Relaxed surfaces of In5Bi3 (I4/mcm)

Miller indices refer to the conventional cell with roughly a = 8.4 Å, c = 12.6 Å. A slab's termination, or an adsorbate's site, needn't be the most stable one. Unless it was free, the lattice is the bulk crystal's, which may come from another functional.

A (101) slab (12 Bi and 20 In atoms), relaxed in LDA with the first 11 atoms held:
32
Lattice="8.2816 0 0 -4.1408 7.5297 0 0 0 27.4023" pbc="T T F"
Bi -1.244 2.291 11.875
In 1.213 7.132 12.121
Bi 4.141 5.602 12.565
In 1.213 4.071 13.01
Bi 2.897 1.382 13.255
In -1.213 5.798 14.147
In 0 0.698 14.294
In 5.354 3.128 14.442
Bi 5.385 0.014 15.333
In 2.928 4.855 15.579
Bi 0 3.324 16.024
In 0.159 4.851 7.264
In 1.137 0.499 7.837
In 3.363 2.561 7.825
Bi 5.387 4.787 7.922
In 6.823 2.001 8.711
Bi 0.262 7.444 9.112
In 3.15 6.172 9.588
Bi 1.236 3.575 9.851
In -1.466 5.246 10.678
In 1.312 0.535 10.841
In 4.183 2.923 10.854
In 2.896 1.96 16.48
Bi -2.906 6.631 16.743
In 6.965 0.84 17.843
In -1.99 4.06 18.139
In -0.057 7.001 18.098
Bi 2.735 5.272 18.772
In 0.93 2.35 19.122
Bi 4.077 2.377 19.291
In -3.008 6.902 19.847
Bi -0.029 4.941 20.281

A (101) slab (24 Bi and 40 In atoms), relaxed in LDA with the first 26 atoms held:
64
Lattice="8.5932 0 0 -0.6118 14.5134 0 0 0 28.2938" pbc="T T F"
Bi 6.598 7.243 11.875
Bi 1.995 14.499 11.875
In 1.063 2.757 12.121
In 5.053 10.014 12.121
Bi 6.904 0.929 12.565
Bi 2.301 8.186 12.565
In 6.973 4.232 13.01
In 2.371 11.489 13.01
Bi 3.806 4.052 13.255
Bi 7.797 11.309 13.255
In 1.063 5.526 14.147
In 5.053 12.782 14.147
In 4.602 6.92 14.294
In 0 14.177 14.294
In 4.152 1.058 14.442
In 8.142 8.315 14.442
Bi 1.408 2.532 15.333
Bi 5.399 9.788 15.333
In 6.834 2.352 15.579
In 2.232 9.608 15.579
Bi 6.904 5.655 16.024
Bi 2.301 12.911 16.024
In 4.152 3.827 16.468
In -0.451 11.084 16.468
Bi 2.607 6.598 16.714
Bi 6.598 13.855 16.714
In 3.867 12.443 7.394
In -0.185 4.744 7.494
In -0.027 10.599 7.832
In 3.57 5.914 7.895
In 7.289 13.431 7.902
Bi 5.429 0.81 8.115
Bi 0.788 7.625 8.06
In 2.209 0.16 8.685
In 6.237 7.449 8.697
Bi 2.114 3.347 9.072
Bi 5.772 10.655 9.167
In 8.016 1.677 9.639
In 3.256 8.716 9.577
Bi 6.431 4.429 9.834
Bi 2.047 11.656 9.812
In 4.738 13.401 10.603
In 0.652 5.789 10.665
In 4.505 2.193 10.773
In -0.051 9.351 10.778
In 7.887 13.056 10.825
In 3.781 5.895 10.915
In 5.287 7.985 17.75
In 1.344 0.794 17.859
In 1.377 3.978 18.136
In -0.06 7.134 18.101
In 5.459 11.173 18.137
In 3.914 14.35 18.107
Bi 7.288 2.308 18.844
Bi 2.647 9.657 18.808
In 5.639 5.102 18.897
In 1.014 12.585 19.045
Bi 3.952 2.55 19.272
Bi 8.005 9.835 19.36
In 6.857 13.761 19.831
In 3.073 6.669 19.853
Bi 3.721 12.257 20.313
Bi 8.255 5.146 20.39
In 6.195 7.604 20.741

A (100) slab (18 Bi and 30 In atoms), relaxed in LDA with the first 20 atoms held:
48
Lattice="8.2816 0 0 0 12.5777 0 0 0 26.8825" pbc="T T F"
In 4.141 0 11.371
Bi 4.141 3.144 11.371
In 4.141 6.289 11.371
Bi 4.141 9.433 11.371
Bi 1.244 0 12.615
In 7.069 2.11 12.584
In 1.213 4.178 12.584
Bi 7.038 6.289 12.615
In 1.213 8.399 12.584
In 7.069 10.467 12.584
Bi 5.385 0 14.268
In 2.928 2.11 14.299
In 5.354 4.178 14.299
Bi 2.897 6.289 14.268
In 5.354 8.399 14.299
In 2.928 10.467 14.299
In 0 0 15.512
Bi 0 3.144 15.512
In 0 6.289 15.512
Bi 0 9.433 15.512
In 0.099 7.552 7.524
Bi 7.608 10.55 7.975
Bi 2.426 12.573 8.051
Bi 5.61 6.194 8.286
In 3.192 8.014 8.478
In 4.621 10.636 8.477
In 4.778 1.792 8.605
In 3.114 4.381 8.634
Bi 6.961 0.166 10.013
In 1.283 2.069 10.056
In 7.029 4.058 10.06
Bi 1.139 6.303 10.133
In 6.791 8.37 10.156
In 1.472 10.557 10.186
Bi 5.28 6.303 16.75
In 2.65 8.37 16.726
In 5.613 10.557 16.696
In 5.424 2.069 16.827
In 2.888 4.058 16.822
Bi 2.82 0.166 16.869
In 7.255 4.381 18.249
In 0.637 1.792 18.277
In 7.332 8.014 18.404
In 0.48 10.636 18.405
Bi 1.469 6.194 18.597
Bi 6.567 12.573 18.831
Bi 3.467 10.55 18.908
In 4.24 7.552 19.359

A (310) slab (30 Bi and 50 In atoms), relaxed in LDA with the first 22 atoms held:
80
Lattice="12.5777 0 0 -6.2889 13.0944 0 0 0 26.02" pbc="T T F"
In -2.11 7.632 10.933
In 2.11 7.632 10.933
Bi 6.289 7.593 10.914
In -2.11 10.701 12.468
In 2.11 10.701 12.468
Bi 6.289 10.74 12.487
Bi 0 2.096 12.746
In 4.178 2.077 12.785
In 8.399 2.077 12.785
In 0 5.238 13.01
Bi 3.144 5.238 13.01
In 6.289 5.238 13.01
Bi 9.433 5.238 13.01
In 4.178 8.399 13.235
In 8.399 8.399 13.235
Bi 0 8.379 13.274
Bi 0 12.83 13.533
In -4.178 12.869 13.552
In 4.178 12.869 13.552
In 2.11 2.844 15.087
In 10.467 2.844 15.087
Bi 6.289 2.883 15.106
Bi 6.289 0.085 6.799
In 1.934 0.128 7.551
In 10.644 0.128 7.551
Bi 6.289 4.544 7.657
Bi 6.289 10.835 7.741
In -2.267 4.797 7.769
In 2.267 4.797 7.769
In 6.289 7.66 7.815
Bi 0 2.527 7.927
In -2.021 11.104 7.923
In 2.021 11.104 7.923
In 4.226 2.173 7.977
In 8.352 2.173 7.977
Bi -3.08 8.044 7.961
Bi 3.08 8.044 7.961
In 0 7.865 8.113
In 6.289 0.078 9.812
Bi 0 5.427 9.933
In 4.252 5.419 9.962
In 8.326 5.419 9.962
In -4.357 10.087 10.057
In 4.357 10.087 10.057
Bi 0 10.105 10.185
In 0 0.02 10.279
Bi -3.057 13.007 10.399
Bi 3.057 13.007 10.399
In 2.06 2.962 10.481
Bi 6.289 3.044 10.477
In 10.518 2.962 10.481
Bi 6.289 7.432 15.543
In -2.06 7.513 15.539
In 2.06 7.513 15.539
Bi -3.232 10.563 15.621
Bi 3.232 10.563 15.621
In 0 10.455 15.741
Bi 0 0.37 15.835
In 4.357 0.388 15.963
In 8.22 0.388 15.963
Bi 0 5.049 16.087
In 4.252 5.057 16.058
In 8.326 5.057 16.058
In 6.289 10.398 16.208
In 0 2.61 17.907
In 4.226 8.303 18.043
In 8.352 8.303 18.043
Bi 3.08 2.432 18.059
Bi 9.498 2.432 18.059
Bi 0 7.948 18.093
In -4.268 12.466 18.097
In 4.268 12.466 18.097
In 6.289 2.815 18.205
In -2.267 5.679 18.251
In 2.267 5.679 18.251
Bi 0 12.735 18.279
Bi 6.289 5.931 18.363
In -1.934 10.347 18.469
In 1.934 10.347 18.469
Bi 6.289 10.39 19.221

A (112) slab (18 Bi and 30 In atoms), relaxed in LDA with the first 16 atoms held:
48
Lattice="8.5932 0 0 0 11.712 0 0 0 26.7662" pbc="T T F"
In 4.602 0 11.516
In 4.602 5.856 11.516
In 6.973 8.784 12.067
In 1.063 7.068 12.22
In 1.063 10.5 12.22
Bi 3.806 8.784 12.371
In 8.487 2.928 13.476
Bi 6.904 0 13.659
Bi 2.607 1.169 13.659
Bi 2.607 4.687 13.659
Bi 6.904 5.856 13.659
In 5.321 2.928 13.841
Bi 1.408 8.784 14.946
In 4.152 7.068 15.097
In 4.152 10.5 15.097
In 6.834 8.784 15.251
In 8.472 0.124 7.321
In 8.472 5.732 7.321
In 1.998 2.928 7.994
In 4.685 1.236 8.084
Bi 7.431 2.928 8.069
In 4.685 4.62 8.084
Bi 6.423 7.034 9.206
Bi 6.423 10.534 9.206
In 3.788 8.784 9.322
Bi 2.17 6.058 9.351
Bi 2.17 11.51 9.351
In 0.447 8.784 9.549
In 8.048 1.112 10.7
Bi 5.341 2.928 10.671
In 8.048 4.744 10.7
In 2.056 2.928 11.041
In 0.702 5.969 16.025
In 0.702 11.599 16.025
In 3.267 2.928 16.239
In 5.827 1.048 16.568
Bi 8.576 2.928 16.551
In 5.827 4.808 16.568
In 4.669 8.784 17.759
Bi 3.198 5.997 17.99
In 1.39 8.784 18.016
Bi 3.198 11.571 17.99
Bi 7.284 7.069 18.145
Bi 7.284 10.499 18.145
Bi 6.381 2.928 18.945
In 0.504 1.219 19.168
In 3.212 2.928 19.241
In 0.504 4.637 19.168

A (114) slab (24 Bi and 40 In atoms), relaxed in LDA with the first 28 atoms held:
64
Lattice="11.712 0 0 5.856 13.2936 0 0 0 25.7401" pbc="T T F"
Bi 14.64 9.164 10.932
In 7.068 4.556 11.011
In 10.5 4.556 11.011
In 8.784 13.224 11.147
Bi 5.856 1.488 11.485
Bi 11.712 1.488 11.485
In 5.856 8.134 11.485
In 11.712 8.134 11.485
In 2.928 3.045 11.822
Bi 8.784 7.105 12.038
In 12.924 11.712 11.959
In 16.356 11.712 11.959
In 8.784 10.201 12.771
Bi 4.687 5.555 12.87
Bi 12.881 5.555 12.87
In 8.784 0.909 12.969
Bi 8.784 4.005 13.702
In 7.068 12.691 13.781
In 10.5 12.691 13.781
In 14.64 8.065 13.918
In 5.856 2.975 14.255
In 11.712 2.975 14.255
Bi 5.856 9.622 14.255
Bi 11.712 9.622 14.255
In 14.64 11.179 14.593
In 7.068 6.553 14.729
In 10.5 6.553 14.729
Bi 2.928 1.945 14.808
Bi 7.526 1.264 7.541
Bi 2.921 1.524 7.573
In 8.002 4.279 8.031
Bi 10.87 5.304 8.096
In 4.636 9.453 8.338
Bi 6.146 6.7 8.544
In 13.115 10.514 8.465
In 12.922 7.513 8.713
In 0.686 0.124 8.815
In 11.025 13.252 8.823
Bi 15.379 12.525 8.921
In 4.941 3.354 8.993
In 9.092 7.63 9.044
In 13.185 3.585 9.262
Bi 10.246 10.467 9.837
In 3.485 5.975 9.993
Bi 7.011 10.722 10.039
In 8.747 2.077 10.196
In 8.821 9.033 15.544
Bi 10.558 0.388 15.701
In 2.371 5.134 15.747
Bi 7.322 0.642 15.903
In 4.383 7.524 16.478
In 8.476 3.479 16.696
In 12.627 7.755 16.747
Bi 8.045 11.878 16.819
In 5.17 10.985 16.925
In 12.399 11.151 16.918
In 4.646 3.597 17.028
Bi 11.422 4.409 17.196
In 4.453 0.595 17.275
In 1.22 1.656 17.402
Bi 6.698 5.805 17.644
In 9.566 6.83 17.709
Bi 14.647 9.585 18.167
Bi 10.042 9.845 18.199
